Relaxed structures: Na on InGaAs2(110)

The contact is strained to fit the semiconductor's face, in one or more orientations, and the learned potential PET-MAD chose the terminations. DFT then relaxed each cell, with the semiconductor's middle held.

A periodic cell with two interfaces (As40Ga17In18Na28), relaxed in r2SCAN:
103
Lattice="0 5.9201 0 -12.4624 0 0 -4.3996 -2.6465 36.783" pbc="T T T"
Ga -12.462 0 1.038
Ga -8.308 0 1.038
Ga -4.154 0 1.038
As -10.385 1.363 1.038
As -6.231 1.363 1.038
As -2.077 1.363 1.038
In -10.385 2.96 3.116
In -6.231 2.96 3.116
In -2.077 2.96 3.116
As -12.462 4.557 3.116
As -8.308 4.557 3.116
As -4.154 4.557 3.116
Ga -12.462 0 5.193
Ga -8.308 0 5.193
Ga -4.154 0 5.193
As -10.385 1.363 5.193
As -6.231 1.363 5.193
As -2.077 1.363 5.193
In -2.109 3.002 7.201
As -12.445 4.512 7.158
In -6.233 2.936 7.334
As -8.323 4.526 7.293
As -4.183 4.599 7.266
In -10.395 2.877 7.356
Ga -12.651 -0.154 9.241
Ga -4.112 0.064 9.334
As -2.018 1.507 9.327
Ga -8.377 -0.077 9.395
As -10.502 1.232 9.472
As -6.257 1.383 9.509
In -13.743 3.734 10.766
As -3.781 4.687 11.384
As -8.447 4.484 11.541
In -5.922 3.11 11.606
In -10.153 2.331 11.905
Na -11.553 -0.416 12.137
Na -2.997 1.525 12.122
Na -6.129 0.194 12.353
As -12.64 2.728 13.004
Ga -8.892 0.379 13.366
As -5.168 2.215 14.156
Na -7.777 3.463 14.258
Na -4.036 -0.909 14.684
Na -12.758 -0.876 14.942
Na -2.152 2.095 15.069
Na -10.734 2.292 15.236
As -9.824 -0.656 15.438
Na -7.249 0.741 15.902
As -2.176 -0.141 17.031
Na -4.504 1.85 17.093
Na -11.541 0.028 17.836
Na -8.445 4.166 17.834
Na -13.848 3.05 18.271
Na -4.713 -1.068 18.654
Na -7.331 1.264 19.844
Na -14.311 0.051 19.944
Na -10.646 3.048 20.447
Na -4.011 2.345 21.249
Na -11.329 0.143 21.832
Na -7.836 4.306 22.286
Na -13.454 3.677 22.606
As -14.328 0.779 22.745
Na -4.558 -0.496 23.138
As -10.451 3.542 23.476
Na -8.994 1.204 24.257
Na -12.222 1.216 24.652
As -14.679 -0.763 24.901
As -6.927 -0.658 25.019
Na -15.221 2.301 25.051
Na -6.279 2.414 25.102
Ga -9.205 -1.587 25.542
Na -12.192 -1.777 25.861
Na -4.535 -1.318 26.62
As -8.667 2.278 27.332
In -10.402 0.268 27.363
In -14.646 0.35 27.442
As -4.421 1.849 27.439
As -12.575 1.872 27.448
In -6.731 0.495 27.495
As -14.772 -1.337 29.467
As -6.493 -1.259 29.48
As -10.632 -1.242 29.525
Ga -12.66 3.219 29.503
Ga -4.402 3.201 29.497
Ga -8.588 3.323 29.559
In -14.785 0.313 31.59
In -10.631 0.313 31.59
In -6.477 0.313 31.59
As -12.708 1.911 31.59
As -8.554 1.911 31.59
As -4.4 1.911 31.59
As -14.785 -1.284 33.667
As -10.631 -1.284 33.667
As -6.477 -1.284 33.667
Ga -12.708 3.274 33.667
Ga -8.554 3.274 33.667
Ga -4.4 3.274 33.667
In -14.785 0.313 35.745
In -10.631 0.313 35.745
In -6.477 0.313 35.745
As -12.708 1.911 35.745
As -8.554 1.911 35.745
As -4.4 1.911 35.745

A periodic cell with two interfaces (As27Ga12In12Na21), relaxed in r2SCAN:
72
Lattice="4.1541 5.9201 0 -4.1541 5.9201 0 2.2301 1.5881 38.8308" pbc="T T T"
Ga 0 5.92 1.038
Ga 4.154 5.92 1.038
As -2.077 7.283 1.038
As 2.077 7.283 1.038
In 2.077 2.96 3.116
As 0 4.557 3.116
In 2.077 8.88 3.116
As 0 10.478 3.116
Ga 0 5.92 5.193
Ga 4.154 5.92 5.193
As -2.077 7.283 5.193
As 2.077 7.283 5.193
As -0.009 4.533 7.205
As 0.011 10.475 7.24
In 2.083 2.956 7.292
In 2.072 8.84 7.328
Ga 0.007 5.836 9.272
Ga 4.159 5.913 9.296
As -2.046 7.26 9.365
As 2.055 7.253 9.428
In 2.136 3.119 11.345
As -0.038 4.559 11.315
As 0.048 10.604 11.4
In 2.022 8.889 11.573
Na 0.216 1.273 12.675
Na -0.59 6.767 13.022
Na 1.926 5.359 13.321
As 2.112 7.972 14.215
Na 0.364 10.091 14.346
As 1.934 2.704 14.393
Ga -0.31 3.941 14.773
Na -0.185 6.972 16.132
Na 4.205 7.177 16.343
Na 2.006 4.108 17.07
Na 2.058 9.856 17.291
Na 2.082 6.878 19.444
Na -2.085 6.994 19.455
Na -0.035 3.968 20.033
Na 0.01 9.914 20.229
Na 0.034 6.758 22.321
Na 4.153 7.165 22.431
Na 2.098 4.067 23.184
Na 1.729 9.902 23.693
As 0.073 5.277 25.011
As 4.149 8.657 25.103
Na -1.576 7.509 25.458
Na 2.468 6.565 25.927
As -0.441 9.923 26.762
Ga 1.225 4.06 26.947
Na 2.339 10.266 27.028
Na 0.019 7.599 28.309
Na 4.449 7.584 28.252
In -0.015 10.532 29.426
In 0.313 4.58 29.492
As 2.228 6.395 29.531
As 2.234 11.946 29.536
As 0.11 8.881 31.525
Ga -1.911 7.427 31.561
Ga 2.227 7.56 31.622
As 4.357 8.858 31.562
In 0.153 4.548 33.638
As 2.23 6.145 33.638
In 0.153 10.468 33.638
As 2.23 12.066 33.638
Ga -1.924 7.508 35.715
Ga 2.23 7.508 35.715
As 0.153 8.871 35.715
As 4.307 8.871 35.715
In 0.153 4.548 37.792
As 2.23 6.145 37.792
In 0.153 10.468 37.792
As 2.23 12.066 37.792

A periodic cell with two interfaces (As37Ga17In16Na30), relaxed in r2SCAN:
100
Lattice="4.1541 5.9201 0 -8.3083 5.9201 0 -0.6494 -0.8704 36.3433" pbc="T T T"
Ga 0 0 1.038
Ga -4.154 5.92 1.038
Ga 0 5.92 1.038
As -6.231 7.283 1.038
As -2.077 7.283 1.038
As 2.077 7.283 1.038
In -2.077 2.96 3.116
As -4.154 4.557 3.116
As 0 4.557 3.116
In -6.231 8.88 3.116
In -2.077 8.88 3.116
As -4.154 10.477 3.116
As -2.077 1.363 5.193
Ga -8.308 5.92 5.193
Ga -4.154 5.92 5.193
Ga 0 5.92 5.193
As -6.231 7.283 5.193
As -2.077 7.283 5.193
As -0.001 4.513 7.23
As -4.114 10.479 7.215
In -2.125 2.919 7.288
As -4.18 4.583 7.313
In -2.071 8.832 7.332
In -6.178 8.864 7.279
Ga -0.03 6.282 8.916
Ga -8.136 5.893 9.277
Ga -4.288 5.98 9.422
As -1.998 1.368 9.488
As -6.267 7.524 9.5
As -2.136 7.394 9.564
Na -1.906 4.295 10.332
Na 2.036 4.397 10.762
Na 0.13 7.766 11.549
In -2.992 10.438 11.472
As -4.452 4.719 11.603
Na -0.188 2.021 11.751
Na -5.483 7.338 12.296
Na -2.543 6.826 12.548
As -0.191 4.959 12.616
As -4.057 9.417 13.741
Na 2.17 5.796 13.926
As -7.566 6.136 13.975
Na -2.383 3.811 14.135
Na -5.501 4.101 14.489
Na 0.853 3.099 14.78
Na -0.602 6.44 15.378
Na -4.938 7.215 15.863
Na -3.995 10.767 16.506
Na -1.459 1.836 17.607
Na -2.953 5.276 18.011
Na 0.903 4.56 18.153
Na -1.067 8.492 18.203
Na -4.428 8.595 19.1
Na -6.65 5.88 19.43
Na -2.797 3.084 20.783
Na -0.837 6.065 21.057
Na 2.764 5.902 21.225
Na 1.062 2.786 21.329
Na -4.276 6.125 21.882
Na -2.335 9.305 21.911
As -7.093 6.159 22.72
As 0.688 4.906 23.245
Na -4.899 10.184 23.905
Na -0.497 2.298 24.227
As -3.371 7.593 24.249
Na -0.397 7.576 24.204
Ga -5.802 7.301 24.417
Na -2.738 5.016 25.421
Na -6.741 4.976 25.61
Ga 1.06 5.255 25.63
In -2.744 1.837 26.879
In -6.734 8.005 26.921
In -2.917 8.14 26.925
As -4.76 3.582 26.973
As -0.581 3.694 26.972
As -4.953 9.96 26.962
Ga -4.79 4.956 29.03
As -6.836 6.407 29.05
As -2.758 6.41 28.974
Ga -0.64 5.032 29.072
Ga 3.491 5.113 29.128
As 1.422 6.429 29.144
In -2.727 2.09 31.151
In 1.428 2.09 31.151
As -4.804 3.687 31.151
As -0.649 3.687 31.151
In -2.727 8.01 31.151
As -4.803 9.607 31.151
Ga -4.803 5.05 33.228
Ga -0.649 5.05 33.228
Ga 3.505 5.05 33.228
As -6.881 6.412 33.228
As -2.727 6.412 33.228
As 1.428 6.412 33.228
In -2.727 2.09 35.305
In 1.428 2.09 35.305
As -4.803 3.687 35.305
As -0.649 3.687 35.305
In -2.727 8.01 35.305
As -4.803 9.607 35.305
